Relaxed point defects in LaScSe3 (Pnma)

Each is one defect in a periodic cell, named by the atoms that it adds and removes. Nearby atoms may have rearranged, and its site needn't be the most stable one. Unless it was free, the lattice is the bulk crystal's, which may come from another functional.

One Sc vacancy (La24Sc23Se72, charge -3), relaxed in r2SCAN:
119
Lattice="7.5525 -10.0581 -6.8326 -7.5525 -10.0581 -6.8326 0 10.0581 -13.6653" pbc="T T T"
Se -0.136 -7.556 -24.595
Sc -0.017 -5.07 -23.925
Se 0.138 -12.56 -23.232
Se 2.402 -5.6 -22.719
Se -1.411 -5.663 -21.687
Se -1.489 -9.579 -21.644
Se -3.493 -2.521 -21.391
Se 4.115 -2.507 -21.348
La 0.729 -7.731 -21.024
Sc -3.776 -5.029 -20.498
Sc 3.777 -5.028 -20.497
Sc 3.768 -0.007 -20.46
La -0.759 -12.536 -20.442
La -0.77 -2.522 -20.212
Se -4.057 -7.536 -19.604
Se 3.439 -7.55 -19.647
Se -6.062 -0.477 -19.352
Se 1.407 -10.696 -19.308
Se 1.434 -4.36 -19.271
Se 1.367 -0.562 -19.318
Se 5.153 -4.457 -18.276
Se -2.406 -4.382 -18.266
Se -2.341 -0.58 -18.315
Se 5.072 -0.529 -18.268
Se -2.38 -10.691 -18.241
Se -0.262 -7.548 -18.054
Se -0.23 2.532 -17.923
La 3.017 -2.458 -17.358
La -4.659 -2.327 -17.353
Sc 0.001 -15.088 -17.082
Sc -0.003 -10.043 -17.127
Sc -0.015 -5.047 -17.132
Sc 0.001 0.001 -17.081
Sc 0.016 5.046 -17.03
La 4.538 -7.529 -16.879
La -2.99 -7.55 -16.835
La 4.66 2.328 -16.808
La -3.016 2.46 -16.805
Se 0.264 -12.566 -16.215
Se 0.231 -2.531 -16.241
Se 2.369 -9.447 -15.883
Se -5.191 -5.681 -15.859
Se 2.346 -5.67 -15.87
Se -5.071 0.53 -15.894
Se 2.407 4.383 -15.897
Se 2.342 0.581 -15.847
Se -1.397 -9.46 -14.88
Se -1.402 -5.65 -14.887
Se 6.132 -5.647 -14.87
Se -1.433 4.361 -14.89
Se -1.39 -15.682 -14.848
Se -1.365 0.564 -14.844
Se -3.523 -2.534 -14.531
Se 3.945 -2.545 -14.487
La 0.766 -7.544 -13.931
La 0.772 2.523 -13.95
La 0.76 -17.634 -13.719
Sc -3.775 -10.058 -13.665
Sc 3.777 -10.058 -13.665
Sc -3.784 -5.035 -13.689
Sc 3.778 -5.047 -13.668
Sc -3.766 0.008 -13.702
Sc 3.808 0.008 -13.64
La -0.762 -12.57 -13.402
La -0.768 -2.506 -13.428
La -0.727 7.732 -13.139
Se 3.515 -7.557 -12.772
Se -4.024 -7.548 -12.789
Se 1.422 -14.469 -12.459
Se 1.417 -10.664 -12.454
Se -6.161 -4.433 -12.482
Se 1.386 -4.449 -12.467
Se 1.412 5.663 -12.475
Se 1.399 -0.626 -12.434
Se -2.36 -14.434 -11.472
Se -2.367 -10.658 -11.461
Se -2.363 -4.435 -11.468
Se 5.195 -4.431 -11.472
Se 5.185 -10.668 -11.446
Se -2.365 -0.612 -11.448
Se -0.246 -7.542 -11.114
Se -0.249 2.512 -11.125
La -4.56 -12.565 -10.495
La 3.016 -12.587 -10.452
La -4.55 -2.526 -10.548
La 3.005 -2.536 -10.538
Sc -0.004 0.006 -10.26
Sc 0.006 -10.065 -10.236
Sc 0.001 -5.03 -10.249
Sc 0.018 5.07 -10.237
La -3.003 -7.522 -9.959
La 4.551 -7.532 -9.949
Se 0.252 -12.57 -9.371
Se 0.248 -2.517 -9.383
Se -5.172 -9.424 -9.088
Se 2.367 -9.447 -9.049
Se -5.193 -5.627 -9.026
Se 2.366 -5.624 -9.03
Se 2.369 0.6 -9.036
Se -1.397 -9.431 -8.062
Se 6.149 -9.419 -8.021
Se -1.384 -5.609 -8.03
Se -1.416 0.607 -8.042
Se -3.512 -2.502 -7.725
Se 4.027 -2.51 -7.708
La 0.771 -7.552 -7.068
La 0.764 2.513 -7.096
Sc -3.807 -10.065 -6.858
Sc -3.775 -5.01 -6.829
Sc 3.785 -5.023 -6.808
La -0.763 -2.513 -6.565
Se -3.945 -7.513 -6.01
Se 3.525 -7.524 -5.964
Se 1.404 -4.408 -5.609
Se 1.4 -0.598 -5.617
Se -2.344 -4.387 -4.628
Se -0.263 2.508 -4.283
Sc 0.004 -0.015 -3.37
Se 0.264 -2.51 -2.443
